Relaxed structures from a DFT study of one triplet O2 molecule in phosphosilicate glass with one P to eight Si (modelled as Si32P4O74)

They can include metastable forms, forms that only their symmetry keeps from distorting, and reference structures, such as a clean host or a free molecule. Many lattices were held, and may come from another functional. Learned potentials proposed many of the starting structures, and made any amorphous part.

A cell of the film with one added O2 (76 O, 4 P and 32 Si atoms, net moment 2 μB), relaxed in r2SCAN+rVV10:
112
Lattice="12.1253 0.0608 -0.2685 0.059 11.2453 0.1404 -0.2671 0.1407 11.6367" pbc="T T T"
O 11.185 3.572 0.054
O 2.448 4.011 0.054
Si 11.025 7.203 0.077
O 3.071 10.437 0.151
Si 6.456 7.987 0.312
O 5.044 8.769 0.306
Si 9.083 9.666 0.311
O 5.435 0.08 0.636
O 7.147 2.043 0.565
O 7.642 9.024 0.674
Si 3.521 3.098 0.824
Si 4.435 10.121 0.935
O 0.917 0.136 1.286
O 6.32 6.774 1.362
O 11.019 6.745 1.638
O 9.656 10.399 1.61
O 2.777 1.942 1.662
O 4.322 4.045 1.855
Si 7.613 2.333 2.101
O 8.49 3.698 2.277
Si 1.568 1.145 2.375
O 4.198 9.909 2.508
O 1.682 6.512 2.584
O 8.537 1.177 2.721
O 0.41 2.115 2.923
Si 5.996 6.738 2.947
O 6.245 2.579 2.969
P 10.554 6.948 3.107
Si 9.195 10.925 3.064
Si 5.234 3.831 3.159
O 6.047 5.205 3.422
O 9.488 5.857 3.362
O 4.584 7.447 3.367
O 10.117 8.28 3.469
O 2.22 0.366 3.613
Si 9.233 4.256 3.596
O 7.179 7.554 3.671
O 7.953 10.114 3.674
O 10.684 3.61 3.817
P 1.168 5.95 3.812
Si 4.346 8.997 3.831
O 1.093 4.405 3.909
O 11.818 6.47 3.952
O 10.468 10.922 4.048
Si 0.095 3.116 4.127
O 4.283 3.589 4.444
Si 7.214 8.956 4.477
O 3.034 9.281 4.735
O 5.664 9.422 4.687
O 8.336 4.021 4.917
O 2.005 6.397 5.078
Si 2.244 10.669 5.052
O 0.716 10.351 5.43
Si 11.257 10.617 5.417
O 0.438 2.442 5.548
O 7.949 8.663 5.87
Si 4.505 3.87 6.018
O 2.939 0.207 6.106
O 10.915 0.687 6.178
O 6.047 4.237 6.296
Si 7.649 4.479 6.314
O 10.794 9.337 6.294
O 3.621 5.176 6.493
P 2.169 5.763 6.532
O 8.025 6.034 6.526
Si 11.754 1.996 6.587
O 3.962 2.589 6.8
O 1.095 4.856 6.903
Si 7.997 7.563 7.041
O 10.72 3.1 7.144
Si 3.79 1.03 7.185
O 5.25 0.396 7.396
O 2.307 7.049 7.4
O 8.199 3.574 7.543
Si 10.469 9.027 7.846
O 6.657 7.752 7.893
O 9.301 7.909 7.927
O 0.623 1.491 8.031
Si 9.563 3.105 8.267
O 7.682 11.25 8.381
O 3.068 0.969 8.635
O 10.118 10.403 8.605
O 11.719 8.424 8.668
O 4.333 7.591 8.907
Si 6.147 11.273 8.861
O 9.454 1.685 9.029
Si 2.8 7.218 8.969
Si 1.76 1.777 9.121
Si 5.79 8.193 9.149
O 2.05 3.354 9.203
Si 9.036 11.387 9.247
O 9.934 4.232 9.377
O 5.582 4.696 9.359
O 5.718 9.796 9.361
O 2.538 5.834 9.723
O 2.02 8.397 9.721
O 5.925 1.122 9.913
O 6.533 4.393 10.068
Si 1.709 4.554 10.21
O 0.112 4.905 10.173
Si 0.512 8.643 10.228
O 6.442 7.529 10.474
O 1.325 1.288 10.589
P 10.848 4.636 10.569
O 0.387 10.14 10.806
O 8.722 10.903 10.762
O 10.234 6.048 10.886
Si 5.586 1.537 11.442
O 4.327 2.569 11.437
O 0.108 7.638 11.445
O 9.779 8.587 11.469
Si 1.32 11.182 11.608

A cell of the film with one added O2 (76 O, 4 P and 32 Si atoms, net moment 2 μB), relaxed in r2SCAN+rVV10:
112
Lattice="12.1253 0.0608 -0.2685 0.059 11.2453 0.1404 -0.2671 0.1407 11.6367" pbc="T T T"
O 11.192 3.556 0.043
O 2.437 4.027 0.066
Si 11.034 7.209 0.057
O 3.086 10.448 0.146
Si 6.457 7.975 0.329
O 5.051 8.766 0.341
Si 9.095 9.659 0.29
O 7.14 2.073 0.527
O 7.654 9.015 0.645
O 5.44 0.091 0.654
Si 3.505 3.107 0.836
Si 4.442 10.127 0.947
O 0.924 0.119 1.294
O 6.344 6.782 1.402
O 11.035 6.795 1.629
O 9.679 10.363 1.601
O 2.755 1.952 1.667
O 4.301 4.052 1.872
Si 7.611 2.335 2.066
O 8.496 3.69 2.273
Si 1.559 1.14 2.382
O 4.186 9.921 2.518
O 1.694 6.498 2.572
O 8.521 1.154 2.657
O 0.385 2.09 2.932
O 6.243 2.581 2.93
Si 5.998 6.737 2.98
Si 9.192 10.912 3.038
P 10.563 6.955 3.1
Si 5.229 3.824 3.162
O 9.5 5.854 3.32
O 6.032 5.2 3.441
O 4.588 7.458 3.383
O 10.122 8.276 3.5
O 2.228 0.374 3.619
Si 9.23 4.263 3.59
O 7.95 10.093 3.639
O 7.177 7.535 3.733
O 10.673 3.604 3.831
P 1.173 5.934 3.797
Si 4.348 9.009 3.839
O 1.087 4.388 3.886
O 11.825 6.46 3.937
O 10.449 10.937 4.04
Si 0.085 3.107 4.128
O 4.299 3.549 4.456
Si 7.215 8.966 4.488
O 3.041 9.286 4.748
O 5.668 9.445 4.685
O 8.323 4.06 4.909
Si 2.235 10.667 5.05
O 2.008 6.369 5.068
O 6.935 1.296 5.444
O 0.704 10.327 5.388
Si 11.254 10.613 5.397
O 0.444 2.45 5.553
O 8.118 1.06 5.657
O 7.942 8.719 5.894
Si 4.512 3.848 6.027
O 2.895 0.212 6.12
O 10.949 0.676 6.173
O 6.037 4.281 6.307
Si 7.639 4.524 6.307
O 10.784 9.341 6.279
O 3.588 5.125 6.499
P 2.15 5.739 6.526
O 8.018 6.079 6.505
Si 11.749 2.004 6.586
O 4.022 2.55 6.819
O 1.057 4.855 6.898
Si 8.001 7.597 7.048
O 10.685 3.095 7.111
Si 3.773 1.002 7.202
O 5.194 0.292 7.433
O 2.302 7.027 7.389
O 8.186 3.627 7.544
Si 10.471 9.046 7.835
O 6.676 7.774 7.922
O 9.313 7.92 7.929
O 0.593 1.531 8.059
Si 9.543 3.119 8.249
O 7.645 11.213 8.409
O 3.039 0.968 8.646
O 11.731 8.455 8.648
O 10.106 10.423 8.587
O 4.339 7.564 8.879
Si 6.113 11.229 8.898
O 9.405 1.696 8.998
Si 2.801 7.212 8.953
Si 1.746 1.792 9.138
O 2.062 3.363 9.215
Si 5.786 8.166 9.176
Si 9.015 11.391 9.24
O 9.944 4.229 9.367
O 5.709 9.762 9.438
O 2.537 5.842 9.729
O 2.032 8.404 9.696
O 5.884 1.112 9.914
Si 1.709 4.564 10.218
O 0.113 4.909 10.17
Si 0.526 8.653 10.21
O 6.407 7.475 10.501
O 1.318 1.303 10.608
P 10.852 4.628 10.564
O 0.404 10.146 10.8
O 8.737 10.92 10.765
O 10.238 6.037 10.896
Si 5.568 1.546 11.442
O 4.309 2.576 11.447
O 0.116 7.637 11.415
O 9.786 8.587 11.423
Si 1.33 11.185 11.613

A cell of the film with one added O2 (76 O, 4 P and 32 Si atoms, net moment 2 μB), relaxed in r2SCAN+rVV10:
112
Lattice="12.1253 0.0608 -0.2685 0.059 11.2453 0.1404 -0.2671 0.1407 11.6367" pbc="T T T"
O 2.391 3.918 0.001
O 11.017 3.526 0.12
Si 11.007 7.171 0.083
O 3.087 10.422 0.106
Si 9.087 9.653 0.347
Si 6.494 7.983 0.359
O 5.07 8.747 0.383
O 7.131 2.069 0.543
O 5.444 0.07 0.636
Si 3.501 3.072 0.797
O 7.656 9.03 0.758
Si 4.432 10.119 0.941
O 0.954 0.125 1.33
O 6.401 6.728 1.359
O 11.077 6.729 1.647
O 9.674 10.416 1.619
O 2.785 1.94 1.692
O 4.301 4.058 1.791
Si 7.593 2.347 2.087
O 8.495 3.694 2.296
Si 1.579 1.155 2.421
O 4.101 9.985 2.501
O 1.752 6.29 2.593
O 8.482 1.167 2.711
O 6.218 2.605 2.936
Si 5.969 6.747 2.922
O 0.431 2.143 2.985
Si 5.19 3.845 3.114
P 10.606 6.942 3.111
O 4.558 7.521 3.144
Si 9.154 10.921 3.06
O 5.972 5.221 3.42
O 9.545 5.848 3.372
O 10.161 8.274 3.464
Si 9.23 4.259 3.617
O 2.2 0.413 3.695
O 7.127 7.54 3.707
O 7.933 10.082 3.661
Si 4.289 9 3.78
O 10.668 3.585 3.885
P 1.22 5.899 3.879
O 11.88 6.492 3.956
O 10.422 10.921 4.046
Si 0.082 3.091 4.225
O 1.097 4.381 4.161
O 4.225 3.573 4.383
Si 7.141 8.964 4.475
O 5.603 9.472 4.612
O 2.942 9.247 4.656
O 8.298 4.074 4.921
O 1.992 6.462 5.127
Si 2.185 10.624 5.059
O 0.647 10.322 5.419
Si 11.19 10.573 5.41
O 0.385 2.432 5.67
O 4.395 7.112 5.79
O 7.851 8.696 5.888
Si 4.444 3.784 5.967
O 10.813 0.64 6.172
P 3.167 6.438 6.184
O 5.969 4.207 6.274
Si 7.566 4.505 6.305
O 10.731 9.298 6.295
O 2.929 11.31 6.317
O 3.38 4.927 6.514
O 7.906 6.061 6.555
Si 11.669 1.898 6.656
O 3.945 2.463 6.698
O 11.045 5.916 6.788
O 0.046 5.384 7.136
Si 7.887 7.596 7.059
Si 3.745 0.946 7.186
O 10.677 3.022 7.255
O 5.201 0.319 7.414
O 2.415 7.041 7.405
O 8.135 3.586 7.52
O 6.564 7.803 7.926
O 9.205 7.933 7.942
Si 10.4 9.018 7.852
O 0.534 1.315 8.073
Si 9.444 3.073 8.3
O 7.6 11.059 8.421
O 3.032 0.988 8.643
O 10.088 10.412 8.605
O 11.658 8.421 8.673
Si 6.066 11.19 8.892
O 9.264 1.649 9.028
Si 2.772 7.162 9.01
Si 1.681 1.72 9.121
O 1.837 3.326 9.113
O 4.331 7.398 9.136
Si 5.734 8.161 9.226
Si 8.951 11.325 9.259
O 9.788 4.189 9.434
O 5.525 9.759 9.42
O 2.337 5.795 9.701
O 1.98 8.379 9.685
O 5.915 1.087 9.908
Si 1.573 4.488 10.197
O -0.026 4.81 10.227
Si 0.479 8.622 10.221
O 6.525 7.58 10.509
O 1.299 1.267 10.615
P 10.707 4.582 10.628
O 8.697 10.867 10.786
O 10.146 6.019 10.931
O 0.378 10.102 10.856
Si 5.579 1.524 11.433
O 4.303 2.538 11.41
O 0.079 7.577 11.405
O 9.778 8.571 11.503
Si 1.325 11.155 11.637

A cell of the film with one added O2 (76 O, 4 P and 32 Si atoms, net moment 2 μB), relaxed in r2SCAN+rVV10:
112
Lattice="12.1253 0.0608 -0.2685 0.059 11.2453 0.1404 -0.2671 0.1407 11.6367" pbc="T T T"
O 11.24 3.601 0.046
O 2.514 4.041 0.042
Si 11.093 7.235 0.062
O 3.14 10.473 0.138
Si 6.52 8.015 0.3
O 5.11 8.802 0.292
Si 9.149 9.695 0.297
O 7.212 2.08 0.548
O 5.504 0.111 0.63
O 7.709 9.052 0.657
Si 3.586 3.127 0.812
Si 4.502 10.152 0.924
O 0.983 0.166 1.272
O 6.383 6.806 1.354
O 11.089 6.783 1.625
O 9.722 10.423 1.6
O 2.841 1.972 1.65
O 4.388 4.074 1.843
Si 7.679 2.364 2.085
O 8.559 3.726 2.263
Si 1.633 1.175 2.363
O 4.262 9.937 2.496
O 1.75 6.542 2.571
O 8.6 1.204 2.702
O 0.474 2.144 2.91
Si 6.06 6.768 2.938
O 6.313 2.609 2.955
Si 5.301 3.86 3.147
P 10.622 6.979 3.094
Si 9.259 10.953 3.052
O 9.555 5.887 3.343
O 6.112 5.235 3.411
O 4.648 7.477 3.36
O 10.185 8.31 3.462
O 2.285 0.397 3.601
Si 9.301 4.287 3.58
O 7.243 7.584 3.663
O 8.018 10.143 3.665
O 10.751 3.642 3.804
P 1.236 5.979 3.798
Si 4.409 9.028 3.821
O 1.161 4.434 3.895
O 11.885 6.498 3.938
O 10.532 10.955 4.037
Si 0.162 3.146 4.114
O 4.351 3.617 4.433
Si 7.277 8.987 4.468
O 3.098 9.313 4.724
O 5.727 9.454 4.677
O 8.403 4.051 4.901
Si 2.308 10.702 5.041
O 2.072 6.425 5.065
O 0.78 10.386 5.421
Si 11.321 10.651 5.406
O 0.505 2.473 5.535
O 8.01 8.694 5.863
Si 4.575 3.9 6.006
O 3.005 0.24 6.094
O 10.979 0.721 6.168
O 6.117 4.271 6.283
Si 7.719 4.509 6.298
O 10.856 9.371 6.282
O 3.688 5.204 6.48
P 2.236 5.791 6.519
O 8.1 6.063 6.511
Si 11.822 2.028 6.576
O 4.037 2.618 6.79
O 1.163 4.884 6.89
Si 8.064 7.59 7.031
O 10.792 3.134 7.136
Si 3.859 1.06 7.173
O 5.316 0.417 7.385
O 2.374 7.077 7.387
O 8.269 3.599 7.524
Si 10.534 9.059 7.834
O 6.725 7.768 7.885
O 9.368 7.94 7.916
O 0.694 1.522 8.016
Si 9.63 3.135 8.254
O 7.75 11.28 8.37
O 3.138 1.001 8.625
O 10.185 10.433 8.597
O 11.787 8.456 8.652
Si 6.214 11.298 8.85
O 4.4 7.615 8.896
O 9.522 1.716 9.015
Si 2.865 7.249 8.955
Si 9.044 0.173 9.096
Si 1.83 1.81 9.108
Si 5.857 8.215 9.139
O 2.12 3.387 9.191
O 5.424 4.608 9.279
O 5.791 9.819 9.348
O 9.992 4.264 9.367
O 2.591 5.871 9.714
O 2.089 8.434 9.704
O 5.987 1.145 9.902
O 6.477 4.436 9.881
Si 1.772 4.584 10.199
O 0.173 4.926 10.163
Si 0.581 8.676 10.213
O 6.504 7.549 10.465
O 1.392 1.322 10.575
P 10.908 4.664 10.559
O 0.455 10.173 10.792
O 8.79 10.936 10.752
O 10.3 6.079 10.874
Si 5.651 1.566 11.43
O 4.391 2.595 11.425
O 0.176 7.67 11.427
O 9.846 8.619 11.452
Si 1.388 11.215 11.595

A cell of the film with one added O2 (76 O, 4 P and 32 Si atoms, net moment 2 μB), relaxed in r2SCAN+rVV10:
112
Lattice="12.1253 0.0608 -0.2685 0.059 11.2453 0.1404 -0.2671 0.1407 11.6367" pbc="T T T"
O 2.427 4.012 0.105
Si 11.018 7.221 0.086
O 11.134 3.642 0.228
O 3.076 10.442 0.159
Si 6.452 7.982 0.343
O 5.045 8.771 0.369
Si 9.072 9.662 0.356
O 7.126 2.087 0.596
O 5.44 0.088 0.665
O 7.65 8.993 0.741
Si 3.501 3.097 0.87
Si 4.432 10.134 0.965
O 0.929 0.114 1.335
O 6.302 6.746 1.366
O 11.03 6.789 1.65
O 9.663 10.396 1.646
O 2.756 1.949 1.719
O 4.317 4.045 1.886
Si 7.606 2.36 2.132
O 8.471 3.728 2.333
Si 1.554 1.136 2.428
O 4.16 9.94 2.535
O 1.74 6.426 2.567
O 8.537 1.195 2.725
O 0.375 2.084 2.971
O 6.244 2.589 3.011
Si 5.974 6.743 2.954
P 10.589 6.972 3.125
Si 9.185 10.942 3.087
Si 5.224 3.836 3.193
O 9.522 5.882 3.375
O 4.567 7.467 3.363
O 6.019 5.22 3.464
O 10.16 8.298 3.519
Si 9.231 4.294 3.64
O 2.201 0.372 3.678
O 7.162 7.572 3.659
O 7.931 10.133 3.676
P 1.202 5.908 3.804
Si 4.321 9.01 3.846
O 10.664 3.611 3.862
O 1.083 4.37 3.938
O 11.872 6.487 3.928
O 10.441 10.94 4.092
Si 0.068 3.096 4.17
O 4.268 3.575 4.469
Si 7.192 8.972 4.473
O 5.643 9.434 4.694
O 3.012 9.275 4.762
O 8.345 4.112 4.976
O 2.04 6.362 5.072
Si 2.214 10.655 5.102
O 0.682 10.331 5.47
Si 11.224 10.611 5.459
O 0.394 2.43 5.598
O 7.932 8.68 5.861
Si 4.501 3.848 6.041
O 2.902 0.173 6.174
O 10.889 0.676 6.231
O 6.05 4.149 6.335
O 10.713 5.938 6.294
O 10.739 9.341 6.34
Si 7.624 4.517 6.37
O 3.698 5.21 6.502
P 2.223 5.734 6.526
Si 11.735 1.975 6.648
O 7.867 6.091 6.622
O 3.885 2.594 6.816
O 1.206 4.762 6.886
Si 7.9 7.637 7.081
Si 3.753 1.036 7.222
O 10.718 3.065 7.261
O 5.232 0.441 7.42
O 2.293 7.02 7.405
O 10.948 5.89 7.494
O 8.214 3.642 7.599
O 6.55 7.923 7.885
Si 10.399 9.058 7.894
O 9.187 7.989 7.993
O 0.629 1.458 8.066
Si 9.528 3.098 8.347
O 7.614 11.149 8.442
O 3.067 0.979 8.691
O 11.647 8.44 8.706
O 10.09 10.441 8.658
Si 6.078 11.279 8.906
Si 2.748 7.203 8.984
O 4.293 7.533 8.981
O 9.328 1.676 9.073
Si 1.747 1.773 9.169
Si 5.705 8.246 9.189
O 2.014 3.352 9.253
Si 8.962 11.37 9.299
O 5.539 9.842 9.424
O 9.885 4.159 9.522
O 1.974 8.417 9.683
O 2.44 5.844 9.761
O 5.916 1.151 9.945
Si 0.481 8.656 10.237
Si 1.662 4.542 10.268
O 0.059 4.845 10.258
O 6.435 7.588 10.478
O 1.303 1.292 10.638
P 10.802 4.628 10.682
O 0.377 10.144 10.841
O 8.666 10.904 10.82
O 10.203 6.065 10.912
O 0.103 7.635 11.447
Si 5.573 1.556 11.476
O 4.297 2.566 11.474
O 9.781 8.611 11.476
Si 1.318 11.176 11.646

A cell of the film (74 O, 4 P and 32 Si atoms), relaxed in r2SCAN+rVV10:
110
Lattice="12.1253 0.0608 -0.2685 0.059 11.2453 0.1404 -0.2671 0.1407 11.6367" pbc="T T T"
O 2.451 4.023 0.046
O 11.208 3.57 0.067
Si 11.034 7.207 0.08
O 3.085 10.445 0.163
Si 6.459 7.98 0.31
O 5.053 8.775 0.315
Si 9.089 9.659 0.309
O 5.45 0.089 0.64
O 7.142 2.074 0.554
O 7.654 9.007 0.672
Si 3.516 3.106 0.823
Si 4.452 10.128 0.944
O 0.923 0.132 1.295
O 6.318 6.767 1.359
O 11.02 6.775 1.648
O 9.664 10.381 1.615
O 2.761 1.959 1.663
O 4.322 4.047 1.855
Si 7.611 2.34 2.094
O 8.492 3.699 2.288
Si 1.567 1.148 2.382
O 4.22 9.919 2.518
O 1.681 6.492 2.569
O 8.531 1.172 2.696
O 0.398 2.098 2.943
Si 5.995 6.737 2.944
O 6.245 2.579 2.966
P 10.557 6.953 3.119
Si 9.188 10.922 3.058
Si 5.234 3.832 3.159
O 6.046 5.205 3.424
O 9.495 5.855 3.361
O 4.584 7.449 3.363
O 10.118 8.278 3.504
O 2.239 0.376 3.615
Si 9.232 4.258 3.608
O 7.179 7.554 3.665
O 7.939 10.116 3.663
O 10.678 3.604 3.837
P 1.171 5.939 3.803
Si 4.35 8.997 3.836
O 1.09 4.394 3.908
O 11.826 6.467 3.952
Si 0.09 3.109 4.14
O 10.451 10.926 4.053
O 4.287 3.588 4.447
Si 7.216 8.954 4.475
O 3.032 9.282 4.73
O 5.665 9.409 4.704
O 8.329 4.033 4.928
Si 2.244 10.672 5.049
O 2.016 6.389 5.062
O 0.71 10.364 5.412
Si 11.253 10.623 5.414
O 0.441 2.447 5.565
O 7.968 8.665 5.859
Si 4.502 3.868 6.021
O 2.934 0.198 6.114
O 10.909 0.692 6.177
O 6.041 4.238 6.317
Si 7.643 4.488 6.327
O 10.805 9.344 6.3
O 3.614 5.17 6.495
P 2.166 5.766 6.522
O 8.012 6.044 6.537
Si 11.752 1.994 6.599
O 3.954 2.585 6.797
O 1.084 4.869 6.894
Si 8.003 7.576 7.042
Si 3.787 1.027 7.187
O 10.724 3.099 7.164
O 5.249 0.398 7.397
O 2.306 7.056 7.385
O 8.201 3.586 7.556
Si 10.477 9.031 7.85
O 6.667 7.796 7.89
O 9.311 7.912 7.926
O 0.617 1.473 8.04
Si 9.56 3.106 8.28
O 7.675 11.226 8.39
O 3.068 0.968 8.639
O 10.12 10.405 8.612
O 11.728 8.43 8.671
O 4.34 7.574 8.888
Si 6.138 11.271 8.866
O 9.437 1.683 9.031
Si 2.803 7.215 8.954
Si 1.757 1.771 9.126
Si 5.785 8.2 9.147
O 2.036 3.349 9.199
Si 9.029 11.382 9.252
O 9.931 4.225 9.4
O 5.688 9.802 9.372
O 2.537 5.828 9.7
O 2.031 8.392 9.718
O 5.924 1.128 9.912
Si 1.706 4.555 10.202
O 0.11 4.911 10.172
Si 0.524 8.64 10.231
O 6.435 7.527 10.468
O 1.329 1.287 10.598
P 10.855 4.633 10.582
O 0.404 10.136 10.814
O 8.721 10.905 10.77
O 10.239 6.043 10.905
Si 5.585 1.548 11.439
O 4.319 2.57 11.435
O 0.117 7.633 11.444
O 9.791 8.591 11.453
Si 1.331 11.181 11.618

A cell of the film with one added O2 (76 O, 4 P and 32 Si atoms, net moment 2 μB), relaxed in r2SCAN+rVV10:
112
Lattice="12.0731 -0.0934 -0.0073 -0.094 11.4388 0.0469 -0.0072 0.0464 11.8446" pbc="T T T"
O 0.379 0.663 0.125
O 3.023 1.071 0.099
Si 4.091 5.95 0.175
O 5.566 1.665 0.294
O 1.314 3.095 0.347
Si 8.557 10.188 0.416
O 9.927 11.027 0.362
Si 7.138 1.414 0.463
O 7.597 4.832 0.463
O 7.324 11.236 0.555
Si 1.597 1.532 0.667
Si 1.438 4.635 0.748
O 4.021 9.88 0.745
O 9.98 2.747 0.806
P 6.952 6.095 0.783
O 2.999 5.024 0.912
O 5.423 6.009 1.13
O 8.596 9.239 1.732
O 7.629 2.174 1.82
O 7.59 6.804 2.039
O 6.042 8.838 2.051
Si 9.14 2.638 2.199
O 0.695 4.837 2.196
Si 4.65 9.613 2.187
O 1.581 1.277 2.254
O 0.723 7.405 2.377
Si 7.498 8.372 2.53
O 9.363 4.02 3.034
O 4.895 11.035 2.952
P 0.552 6.137 3.065
O 3.664 8.697 3.106
O 9.648 1.47 3.186
Si 1.11 0.369 3.479
O 1.793 10.413 3.593
O 11.529 11.322 3.58
O 11.216 5.851 3.724
O 7.7 8.537 4.126
Si 10.261 0.409 4.214
Si 10.294 4.593 4.223
O 1.613 5.866 4.204
Si 2.792 9.387 4.294
O 9.141 10.654 4.58
Si 5.039 11.151 4.564
O 1.519 1.305 4.729
O 11.317 3.47 4.805
O 4.803 1.258 4.945
O 6.527 10.755 5.005
Si 7.865 9.839 5.109
O 2.002 8.299 5.191
O 3.878 10.209 5.211
Si 2.355 6.728 5.367
O 3.988 6.652 5.353
O 9.372 5.094 5.461
O 10.606 1.099 5.646
O 10.947 8.325 5.886
Si 11.193 2.524 6.129
O 5.092 3.363 6.155
Si 1.686 1.42 6.3
P 4.675 1.878 6.377
O 6.079 5.699 6.619
Si 4.977 6.87 6.633
O 3.147 2.008 6.662
O 5.788 8.247 6.704
O 8.028 9.432 6.679
O 7.63 3.619 6.833
O 1.831 6.088 6.762
O 0.55 2.404 6.866
Si 9.061 4.366 6.883
O 1.461 11.325 6.924
O 11.022 7.784 6.982
Si 6.154 4.172 7.113
O 10.194 3.244 7.165
O 5.426 1.197 7.424
Si 6.855 8.959 7.706
O 4.03 6.838 7.954
O 9.055 5.42 8.095
O 3.48 10.54 8.073
Si 2.661 5.988 8.156
P 1.993 10.927 8.341
O 6.099 10.175 8.45
O 3.115 4.48 8.534
O 5.731 4.071 8.662
O 1.243 9.585 8.658
O 7.411 7.981 8.881
Si 4.702 10.466 9.182
O 1.908 0.538 9.3
O 11.375 5.619 9.311
O 1.808 6.6 9.359
Si 4.368 4.155 9.534
Si 9.784 5.428 9.54
O 4.829 0.289 10.108
O 4.293 9.178 10.094
Si 0.427 6.467 10.18
Si 0.598 9.423 10.187
O 4.054 2.792 10.274
O 9.587 4.023 10.288
O 9.213 6.724 10.332
O 11.496 10.424 10.25
O 10.508 1.519 10.406
Si 8.024 7.815 10.373
O 11.997 7.888 10.405
O 4.515 5.367 10.6
O 8.43 9.273 10.945
Si 11.14 0.218 11.148
Si 4.343 1.451 11.105
O 7.998 2.051 11.063
Si 9.513 2.633 11.083
O 1.863 9.517 11.195
Si 3.384 9.01 11.419
O 0.696 5.637 11.531
O 6.934 7.217 11.462
O 3.452 7.459 11.849

A cell of the film with one added O2 (76 O, 4 P and 32 Si atoms, net moment 2 μB), relaxed in r2SCAN+rVV10:
112
Lattice="12.0731 -0.0934 -0.0073 -0.094 11.4388 0.0469 -0.0072 0.0464 11.8446" pbc="T T T"
O 3.035 1.07 0.097
O 0.394 0.633 0.172
Si 4.085 5.943 0.17
O 5.578 1.688 0.26
O 1.311 3.084 0.34
Si 7.145 1.425 0.45
Si 8.548 10.196 0.407
O 9.914 11.041 0.355
O 7.594 4.83 0.454
O 7.314 11.244 0.544
Si 1.612 1.527 0.677
Si 1.43 4.626 0.739
O 4.033 9.88 0.731
O 9.985 2.76 0.842
P 6.946 6.091 0.774
O 2.99 5.021 0.906
O 5.418 6 1.124
O 8.587 9.25 1.725
O 7.619 2.18 1.815
O 7.59 6.805 2.024
O 6.034 8.829 2.053
Si 9.123 2.644 2.22
O 0.683 4.829 2.185
Si 4.646 9.613 2.179
O 1.62 1.294 2.268
O 0.714 7.396 2.36
Si 7.496 8.371 2.52
O 4.894 11.032 2.947
O 9.335 4.026 3.058
P 0.542 6.13 3.053
O 3.645 8.704 3.087
O 9.611 1.473 3.215
Si 1.117 0.391 3.485
O 1.786 10.428 3.612
O 11.529 11.361 3.563
O 11.207 5.849 3.715
O 7.706 8.534 4.115
Si 10.261 0.416 4.223
Si 10.283 4.6 4.232
O 1.603 5.861 4.193
Si 2.787 9.388 4.289
O 9.163 10.642 4.594
Si 5.043 11.142 4.56
O 1.514 1.324 4.739
O 11.309 3.475 4.807
O 4.796 1.244 4.947
O 6.538 10.757 4.993
Si 7.872 9.833 5.101
O 1.993 8.296 5.178
O 3.889 10.192 5.206
O 3.977 6.646 5.339
Si 2.345 6.726 5.355
O 9.374 5.107 5.476
O 10.617 1.102 5.655
Si 11.194 2.532 6.135
O 5.094 3.352 6.145
Si 1.683 1.431 6.31
P 4.674 1.87 6.377
O 6.071 5.691 6.602
Si 4.969 6.863 6.618
O 3.149 2.005 6.672
O 5.784 8.236 6.688
O 8.023 9.412 6.666
O 7.628 3.618 6.828
O 1.822 6.09 6.753
O 0.551 2.422 6.875
Si 9.057 4.368 6.891
O 1.447 11.336 6.93
Si 6.15 4.167 7.104
O 10.195 3.251 7.172
O 5.429 1.192 7.424
Si 6.847 8.947 7.693
O 4.025 6.834 7.941
O 8.464 0.866 8.033
O 9.038 5.411 8.112
Si 2.653 5.99 8.146
O 3.467 10.544 8.069
P 1.982 10.932 8.344
O 6.082 10.164 8.425
O 3.105 4.482 8.523
O 5.722 4.07 8.652
O 1.232 9.59 8.662
O 8.788 11.376 8.759
O 7.401 7.979 8.877
Si 4.694 10.46 9.17
O 1.903 0.541 9.307
O 11.369 5.644 9.293
O 1.806 6.606 9.351
Si 4.357 4.152 9.521
Si 9.784 5.437 9.548
O 4.832 0.28 10.1
O 4.29 9.17 10.081
O 4.04 2.783 10.248
Si 0.426 6.473 10.174
Si 0.599 9.428 10.196
O 9.615 4.041 10.319
O 9.209 6.734 10.336
O 11.502 10.433 10.266
O 10.568 1.559 10.449
Si 8.012 7.816 10.369
O -0.072 7.986 10.424
O 4.504 5.357 10.595
O 8.417 9.272 10.945
Si 4.346 1.45 11.088
O 8.035 2.054 11.067
Si 9.545 2.651 11.113
Si 11.156 0.226 11.17
O 1.869 9.52 11.195
Si 3.389 9.007 11.412
O 0.689 5.623 11.515
O 6.919 7.212 11.451
O 3.453 7.456 11.844
